Relaxed structures: amorphous Al51B22Ba16Si11 oxide

A learned potential made each cell by melting and quenching, and DFT then relaxed it at 0 K.

A cell of the glass, with its volume free (Al21B9Ba7O60Si4), relaxed in r2SCAN+rVV10:
101
Lattice="11.1613 0 0 0 11.1613 0 0 0 11.1613" pbc="T T T"
Ba 5.223 2.766 0.032
O 7.508 1.092 0.068
O 0.375 9.169 0.115
O 2.534 0.52 0.151
O 1.984 6.855 0.179
O 3.053 4.723 0.367
B 9.105 7.417 0.417
Al 9.998 9.881 0.487
O 9.742 2.899 0.653
O 9.54 6.219 0.889
Al 1.444 8.216 1.119
O 9.049 8.562 1.131
B 1.764 0.993 1.203
Al 8.796 1.568 1.174
O 1.579 2.31 1.359
Al 0.103 3.324 1.395
O 9.835 0.154 1.534
O 2.968 9.078 1.495
O 5.992 3.958 1.985
O 1.257 0.042 2.138
O 0.08 4.687 2.473
Al 9.822 5.688 2.539
O 7.893 2.159 2.614
Al 2.749 10.321 2.631
O 1.032 7.624 2.708
Si 7.28 3.702 2.854
O 3.724 0.544 3.038
O 8.353 4.856 3.022
Al 10.762 0.277 3.079
O 10.959 2.098 3.201
Ba 2.308 5.36 3.433
O 9.845 6.852 3.835
O 10.507 9.681 3.871
O 9.045 0.433 4.042
Al 11.134 7.991 4.01
O 4.692 9.187 4.061
O 6.051 0.475 4.217
O 7.793 9.249 4.234
O 2.366 9.558 4.236
B 0.56 2.037 4.328
Si 4.456 0.948 4.408
Al 7.623 1.501 4.38
O 6.935 3.275 4.46
B 3.505 8.687 4.502
O 0.768 0.676 4.695
Al 6.199 9.797 4.667
Si 9.104 10.086 4.671
O 4.304 2.494 4.789
O 4.62 5.172 5.01
O 1.047 3.046 5.083
O 3.287 7.52 5.1
Al 5.448 3.699 5.26
Al 1.904 10.765 5.466
Ba 8.25 6.205 5.609
O 3.648 0.225 5.7
O 0.33 7.843 5.742
O 0.818 5.496 5.976
Al 4.478 6.589 6.023
O 9.459 3.769 6.073
O 5.976 7.472 6.148
O 7.793 1.354 6.169
Al 0.001 3.952 6.208
O 9.256 10.213 6.267
B 0.169 6.655 6.443
O 6.275 10.184 6.353
O 5.734 3.59 6.978
Al 8.642 2.583 7.1
O 1.853 10.291 7.102
Al 7.747 10.853 7.128
Ba 3.048 3.59 7.316
Al 6.021 8.695 7.417
O 10.475 6.582 7.502
Al 3.555 10.705 7.456
O 3.981 6.032 7.614
O 0.485 3.275 7.802
O 4.428 9.301 7.925
O 9.847 1.747 8.044
O 7.747 9.103 7.993
B 6.424 3.914 8.117
O 7.753 3.653 8.224
Ba 10.832 9.257 8.239
B 11.135 2.052 8.307
O 7.379 0.527 8.645
O 3.594 0.76 8.699
O 0.75 1.208 9.039
Al 4.999 6.138 9.023
O 6.115 7.481 8.951
O 5.748 4.523 9.171
Al 7.489 8.4 9.572
Al 2.317 1.308 9.742
Ba 9.822 4.876 9.726
O 2.735 3.023 9.97
Si 7.738 11.1 10.095
O 8.739 7.4 10.215
O 9.258 10.484 10.155
O 4.16 6.548 10.491
Ba 4.236 9.33 10.506
O 6.797 9.781 10.465
B 2.105 3.899 10.851
O 0.787 4.097 10.954
B 3.048 6.085 11.124

A cell of the glass, with its volume free (Al21B9Ba6O61Si5), relaxed in r2SCAN+rVV10:
102
Lattice="11.1558 0 0 0 11.1558 0 0 0 11.1558" pbc="T T T"
O 8.026 0.529 0.129
O 5.061 4.768 0.476
O 6.471 7.593 0.531
O 8.846 7.192 0.57
B 7.508 6.498 0.684
B 6.728 8.91 0.661
Al 3.283 4.895 0.917
O 0.314 2.476 1.124
O 3.483 6.693 1.117
O 2.596 0.263 1.174
Al 6.801 0.079 1.298
Al 2.044 2.002 1.274
O 10.819 6.149 1.333
Al 2.603 8.166 1.313
O 3.93 9.436 1.308
B 3.782 10.801 1.296
O 4.994 0.463 1.446
O 3.521 2.989 1.447
B 9.755 6.988 1.556
O 7.025 9.542 1.847
O 8.654 2.966 1.91
Al 5.992 4.739 1.992
O 7.271 5.895 1.969
O 6.291 2.994 2.111
Al 4.74 2.072 2.347
B 7.539 2.336 2.256
Al 10.291 2.601 2.39
O 2.199 4.887 2.512
Al 0.564 5.369 2.605
O 7.368 1.034 2.67
O 9.588 7.649 2.769
O 1.933 8.263 2.943
O 1.777 1.802 3.147
Ba 5.367 7.717 3.244
O 10.611 4.159 3.317
O 4.882 5.114 3.271
O 10.296 1.267 3.464
Al 3.288 5.123 3.907
O 4.399 1.891 4.011
O 0.53 6.557 3.98
B 1.829 7.562 4.141
Ba 8.675 10.443 4.133
Al 0.667 0.857 4.214
Si 10.109 7.049 4.195
B 9.59 4.417 4.271
Al 2.805 2.228 4.53
O 2.961 6.737 4.542
O 0.219 10.391 4.524
O 9.298 5.712 4.593
O 8.959 3.406 4.841
O 2.831 3.951 5.195
O 9.96 8.157 5.293
O 1.56 8.225 5.513
O 6.935 8.284 5.473
O 1.71 1.366 5.614
Al 0.113 9.234 5.731
O 4.299 8.795 5.871
O 6.183 10.746 5.868
O 8.765 0.897 6.304
Si 5.807 9.226 6.258
Al 8.722 2.672 6.352
Al 3.041 7.677 6.445
O 7.022 2.633 6.81
Al 3.135 4.353 6.903
O 6.218 6.017 6.906
Al 6.756 0.798 6.959
O 3.676 6.053 7.011
Al 7.218 7.407 7.069
O 10.347 9.845 7.134
O 4.839 4.038 7.253
O 9.685 3.364 7.644
B 5.1 5.611 7.59
Al 9.413 0.095 7.807
O 5.188 1.403 7.781
O 6.153 8.738 7.784
Ba 2.596 0.677 7.934
Si 5.807 2.898 7.901
O 8.701 7.398 7.95
O 2.542 8.269 8.125
O 2.319 3.518 8.184
O 7.638 0.249 8.367
Al 9.83 8.633 8.369
B 10.476 2.668 8.506
O 10.483 1.298 8.577
O 5.08 5.747 8.996
O 0.063 7.791 9
O 1.167 10.232 9.196
O 6.347 3.337 9.326
Si 1.429 8.657 9.295
O 0.092 3.419 9.396
O 9.285 9.946 9.412
Si 1.736 3.408 9.736
Ba 9.817 5.598 9.749
Ba 4.546 8.016 9.907
Al 7.75 10.666 9.924
Al 5.991 4.814 10.16
O 2.086 1.973 10.387
O 2.157 4.628 10.696
O 7.44 5.596 10.711
O 6.477 9.727 10.712
O 1.91 8.366 10.835
Ba 11 0.183 11.038

A cell of the glass, with its volume free (Al21B9Ba7O60Si4), relaxed in r2SCAN+rVV10:
101
Lattice="11.1282 0 0 0 11.1282 0 0 0 11.1282" pbc="T T T"
O 6.884 0.232 -0.001
Al 6.336 6.942 0.01
Al 2.083 8.181 0.097
Ba 1.932 0.44 0.209
B 8.107 0.518 0.449
Al 4.849 9.799 0.379
Si 10.013 2.483 0.532
O 8.462 1.905 0.583
B 4.395 2.994 0.588
O 9.077 10.709 0.611
O 3.903 4.269 0.678
O 8.101 6.81 0.78
O 3.187 9.327 0.764
O 10.937 1.397 1.329
O 10.003 3.857 1.411
O 1.188 4.508 1.503
Al 2.224 5.911 1.468
O 1.139 7.444 1.469
O 4.132 2.074 1.605
O 5.807 6.549 1.672
Ba 6.868 3.884 1.889
O 5.19 10.412 1.954
Al 10.148 11.03 1.974
B 0.005 4.321 2.133
O 0.355 9.901 2.124
Al 8.305 7.067 2.528
Si 0.227 8.31 2.525
Al 5.053 0.873 2.639
O 9.822 7.917 2.649
O 3.157 6.211 2.875
O 6.595 1.514 3.112
Al 4.882 6.127 3.08
O 8.331 5.522 3.284
O 9.21 0.14 3.4
O 11.024 4.493 3.478
O 7.401 8.187 3.53
Ba 3.365 9.149 3.615
Ba 2.863 3.52 3.825
O 3.814 0.772 3.869
O 5.194 4.614 3.878
O 0.952 8.103 3.947
Al 8.031 1.254 4.039
Al 9.396 4.483 4.121
O 8.771 2.844 4.284
O 5.268 7.384 4.316
B 6.354 8.19 4.372
Ba 9.163 9.412 5.181
O 6.444 9.135 5.41
Al 3.662 0.716 5.6
Al 0.875 7.78 5.652
O 7.959 0.955 5.826
O 2.446 10.558 5.834
O 9.149 4.64 5.87
O 10.658 6.738 5.977
Al 8.534 2.861 6.146
O 2.822 2.155 6.176
O 2.45 7.315 6.225
O 0.427 9.369 6.237
O 5.131 0.458 6.412
B 1.204 10.471 6.421
Ba 5.756 5.36 6.462
O 6.833 3.112 6.575
B 6.44 8.959 6.786
Al 6.482 1.386 6.858
Si 9.661 5.842 6.873
O 8.318 6.746 7.144
O 0.667 0.389 7.164
O 2.161 5.016 7.314
O 9.655 2.479 7.431
O 5.671 8.046 7.428
Al 1.911 1.569 7.528
O 7.513 9.478 7.474
Si 2.338 6.622 7.68
O 10.221 5.115 8.202
O 1.219 3.058 8.268
B 2.212 4.091 8.324
Al 8.309 8.091 8.27
O 9.85 8.843 8.427
Al 10.574 3.444 8.522
O 1.088 7.134 8.514
Ba 9.265 0.236 8.616
O 6.764 1.172 8.57
O 3.712 6.708 8.571
O 3.662 9.551 8.621
O 2.882 0.733 8.749
Al 4.691 8.154 8.877
B 3.694 10.81 9.053
O 3.094 4.107 9.31
Al 11.086 8.111 9.392
O 7.813 7.515 9.84
Al 5.893 1.184 10.038
O 10.429 2.666 10.118
O 5.636 5.751 10.092
O 4.541 11.089 10.198
Al 3.957 5.33 10.265
O 0.999 9.171 10.307
O 5.428 8.43 10.524
O 10.122 7.205 10.589
O 5.305 2.66 10.743
B 8.816 7.189 10.763
O 2.832 6.545 11.049

A cell of the glass, with its volume free (Al21B9Ba6O61Si5), relaxed in r2SCAN+rVV10:
102
Lattice="11.1131 0 0 0 11.1131 0 0 0 11.1131" pbc="T T T"
Ba 5.115 9.018 0.052
B 7.357 1.191 0.428
O 8.28 0.148 0.591
Ba 10.427 1.796 0.586
O 3.082 4.405 0.713
B 5.397 1.771 0.757
Al 10.889 9.165 0.882
O 7.31 4.732 1.026
O 2.842 10.353 0.981
B 6.522 5.861 1.103
Al 2.799 0.98 1.18
O 1.69 6.19 1.509
O 4.356 1.505 1.602
O 6.701 1.994 1.561
B 2.791 5.287 1.623
B 2.471 9.31 1.766
O 9.491 9.065 1.899
Al 8.085 10.093 1.877
O 1.146 8.912 2.005
O 1.465 1.384 2.192
O 6.422 9.594 2.209
O 3.382 8.423 2.285
O 6.186 6.336 2.358
O 3.446 5.645 2.805
Al 2.291 7.208 2.972
Al 6.755 2.478 3.233
O 8.085 11.09 3.294
Al 5.097 5.513 3.439
Ba 8.608 5.239 3.602
O 10.552 0.779 3.663
Si 1.004 1.153 3.728
Al 6.251 10.489 3.734
O 8.419 2.676 3.751
O 5.928 3.946 3.765
O 6.035 1.204 4.139
Al 8.97 1.111 4.272
O 1.168 2.598 4.44
O 1.73 10.999 4.412
Ba 10.233 9.154 4.503
O 1.685 7.271 4.563
O 4.669 10.42 4.693
O 5.07 5.852 5.146
O 7.207 9.672 5.149
O 9.366 6.899 5.151
Al 3.062 10.523 5.422
O 0.015 4.756 5.488
Al 5.156 1.028 5.641
Al 5.825 4.298 5.598
Si 0.831 3.406 5.815
O 8.668 0.338 5.859
B 7.455 10.798 5.89
O 3.5 0.905 6.343
O 5.03 2.855 6.267
O 7.364 4.635 6.257
Al 10.334 6.087 6.307
Al 2.023 7.567 6.266
O 2.854 9.078 6.315
Ba 5.48 8.161 6.426
O 6.392 0.224 6.621
O 2.224 3.659 6.562
O 11.035 2.38 6.72
O 0.286 7.479 6.878
Al 3.437 2.552 7.018
O 2.794 6.592 7.486
Al 8.087 4.562 7.834
O 9.797 5.315 7.842
B 10.797 8.392 7.77
O 8.706 2.855 7.932
O 9.432 8.283 7.888
Si 10.206 2.292 8.114
O 7.421 6.603 8.342
O 0.435 9.331 8.319
O 10.203 0.761 8.685
Ba 7.556 0.55 8.794
O 3.371 2.498 8.812
O 4.918 7.303 8.795
Si 8.13 7.983 8.849
Si 3.45 6.564 8.946
O 7.08 9.166 8.876
O 1.853 0.589 8.96
O 6.89 4.416 9.226
Al 0.379 10.79 9.234
O 10.899 3.139 9.337
Al 10.775 4.872 9.284
O 4.154 5.093 9.397
Al 5.995 5.99 9.361
B 2.517 1.599 9.487
O 1.218 5.469 9.65
O 2.817 7.403 10.229
Al 3.701 3.614 10.368
O 8.768 7.763 10.362
O 9.781 5.581 10.581
O 8.001 2.255 10.744
B 9.79 6.921 10.688
O 2.518 1.986 10.821
Al 6.953 3.643 10.8
Al 1.404 6.633 10.887
O 0.034 10.496 10.924
O 6.022 0.726 11.014
O 5.269 3.02 10.994
O 6.067 6.463 11.08
O 10.99 7.573 11.101

A cell of the glass, with its volume free (Al21B9Ba7O60Si4), relaxed in r2SCAN+rVV10:
101
Lattice="11.0625 0 0 0 11.0625 0 0 0 11.0625" pbc="T T T"
Al 9.425 5.827 0.106
O 6.699 2.601 0.194
O 3.156 10.102 0.241
Al 5.183 1.711 0.294
Al 1.509 6.477 0.28
Ba 8.31 0.375 0.441
O 5.714 0.024 0.561
B 5.063 6.938 0.729
O 4.965 8.288 0.892
O 10.13 9.485 1.427
O 4.328 2.259 1.736
O 9.398 5.341 1.799
O 5.527 6.21 1.825
O 1.717 5.857 1.89
Ba 6.699 3.781 2.419
O 9.014 1.897 2.677
B 1.064 6.679 2.782
O 1.122 8.013 2.816
O 10.917 3.432 2.86
Al 10.912 9.253 2.933
Ba 4.977 10.363 2.861
Ba 2.656 3.399 3.145
Si 10.177 4.922 3.129
O 7.11 8.483 3.132
B 10.057 2.443 3.329
Al 6.093 7.06 3.276
O 0.545 10.769 3.453
O 0.235 5.984 3.677
O 7.975 10.761 3.877
O 9.704 8.653 4.047
O 6.952 5.872 4.142
Si 8.192 9.164 4.099
O 4.715 7.8 4.169
Al 8.397 1.299 4.421
O 9.258 4.603 4.415
O 2.983 10.312 4.515
O 6.938 2.258 4.598
O 10.031 2.114 4.704
Si 1.5 10.943 4.715
O 1.827 1.437 5.03
B 4.054 7.418 5.248
O 5.581 10.564 5.389
O 3.797 3.341 5.611
Al 7.783 5.307 5.565
O 3.656 6.176 5.614
Al 9.939 3.553 5.825
O 7.808 9.062 5.75
Al 3.992 10.268 5.932
O 0.551 4.129 5.963
O 0.915 9.993 5.954
Al 6.701 2.933 6.199
O 3.632 8.464 6.249
Al 7.096 10.684 6.207
O 8.463 0.781 6.297
Al 2.893 2.034 6.309
O 6.131 4.655 6.274
Ba 0.81 6.75 6.293
O 8.888 6.413 6.37
O 8.305 3.712 6.474
Al 4.387 4.763 6.471
Al 8.725 8.025 6.874
B 10.98 9.944 6.923
O 3.677 0.563 7.066
O 10.307 8.76 7.088
B 0.84 3.576 7.252
O 6.009 2.096 7.523
O 1.83 2.634 7.526
O 10.433 2.83 7.556
B 3.862 7.83 7.553
Al 9.541 1.168 7.688
O 10.786 11.032 7.707
O 5.16 7.717 7.867
O 6.601 10.627 7.87
O 0.909 4.712 8.215
O 4.141 4.891 8.19
O 2.839 7.308 8.239
Al 5.15 0.743 8.329
O 7.68 8.073 8.286
Al 6.037 9.089 8.517
O 4.589 10.046 9.089
Ba 6.542 4.192 9.287
Al 3.581 6.06 9.331
O 9.218 1.63 9.362
Al 10.085 3.158 9.372
Ba 2.002 0.815 9.525
B 1.261 4.37 9.495
O 4.474 1.632 9.73
Si 7.978 8.198 9.906
O 9.296 4.513 10.047
O 9.27 9.135 10.014
O 0.693 3.275 10.079
O 2.103 5.265 10.176
O 6.63 9.044 10.221
O 1.008 9.576 10.469
O 4.758 6.246 10.616
O 8.074 6.823 10.71
Al 4.899 9.712 10.856
O 2.489 7.814 10.983
Al 10.626 8.769 11.015
B 2.242 9.158 10.955
O 10.872 6.933 11.053

A cell of the glass, with its volume free (Al21B9Ba6O61Si5), relaxed in r2SCAN+rVV10:
102
Lattice="11.0135 0 0 0 11.0135 0 0 0 11.0135" pbc="T T T"
Si 2.72 4.176 0.059
Al 6.925 5.444 0.271
O 10.95 10.227 0.257
O 8.351 10.267 0.31
O 8.206 4.314 0.478
O 6.872 2.038 0.614
Si 8.341 2.711 0.62
O 3.574 5.37 0.796
Al 1.528 9.614 0.822
O 2.181 0.193 1.081
O 9.577 8.157 1.137
Si 9.654 9.784 1.15
O 2.709 3.022 1.233
Al 3.849 0.38 1.517
O 5.798 5.553 1.618
B 4.577 5.035 1.697
Ba 0.315 6.309 1.802
O 9.205 2.619 2.047
O 1.314 8.615 2.2
B 3.655 2.915 2.259
O 4.348 9.891 2.255
O 9.806 10.479 2.614
Ba 0.696 1.46 2.721
O 4.308 4.066 2.686
O 3.875 1.701 2.769
B 9.322 3.486 3.089
O 10.614 3.905 3.397
O 5.964 8.318 3.893
Al 1.165 8.882 3.904
Al 4.76 9.61 3.907
O 8.334 3.91 3.95
B 7.275 8.413 4.216
O 7.856 1.427 4.284
O 10.445 6.025 4.35
Al 9.653 10.013 4.299
O 10.523 8.511 4.421
O 7.864 9.694 4.376
O 1.311 10.55 4.379
O 8.004 7.316 4.48
B 10.626 4.735 4.587
O 2.104 7.544 4.559
O 5.345 0.003 4.719
Al 7.013 0.122 4.977
Ba 5.975 5.732 5.027
Si 7.734 2.822 5.068
O 1.44 2.184 5.303
B 3.174 7.704 5.335
O 3.773 9.018 5.332
Al 9.585 7.238 5.363
O 6.289 3.299 5.505
O 10.086 0.134 5.569
Ba 4.038 2.032 5.793
O 10.776 4.209 5.812
Al 0.948 0.532 5.85
O 3.752 6.725 6.074
O 8.776 2.739 6.366
O 9.211 8.534 6.617
O 7.431 0.352 6.712
O 8.966 6.094 6.718
Al 0.783 3.091 6.799
O 2.307 0.027 6.901
Al 9.329 1.046 6.927
Al 3.563 9.852 6.954
O 0.004 1.571 7.309
Al 9.335 4.422 7.279
Al 7.961 7.547 7.615
O 4.923 10.812 7.567
O 3.803 4.776 7.7
O 6.609 6.362 7.743
O 6.776 8.967 7.73
O 2.282 2.977 7.807
Si 6.501 10.53 7.819
Al 3.467 6.565 7.86
O 3.166 8.453 7.917
Al 9.887 9.262 8.071
O 10.886 4.238 8.194
B 3.182 3.816 8.398
O 8.055 4.068 8.447
O 0.53 9.259 8.425
O 9.348 10.945 8.43
O 1.773 6.481 8.709
B 5.841 6.085 8.819
O 6.129 2.687 9.008
B 6.865 3.821 8.954
Al 1.79 8.265 9.015
O 8.9 8.181 9.054
O 4.728 6.768 9.161
O 6.84 0.167 9.338
Ba 1.356 0.779 9.383
Al 0.453 5.404 9.376
O 6.202 4.964 9.662
O 3.436 3.574 9.769
Al 8.56 0.316 9.974
Al 5.912 1.491 10.267
O 10.356 6.326 10.324
O 9.193 1.862 10.526
Al 9.039 7.42 10.613
O 2.369 8.799 10.558
O 1.221 4.588 10.771
Ba 5.276 8.81 10.825
O 7.369 7.048 10.921
O 4.61 0.619 10.971
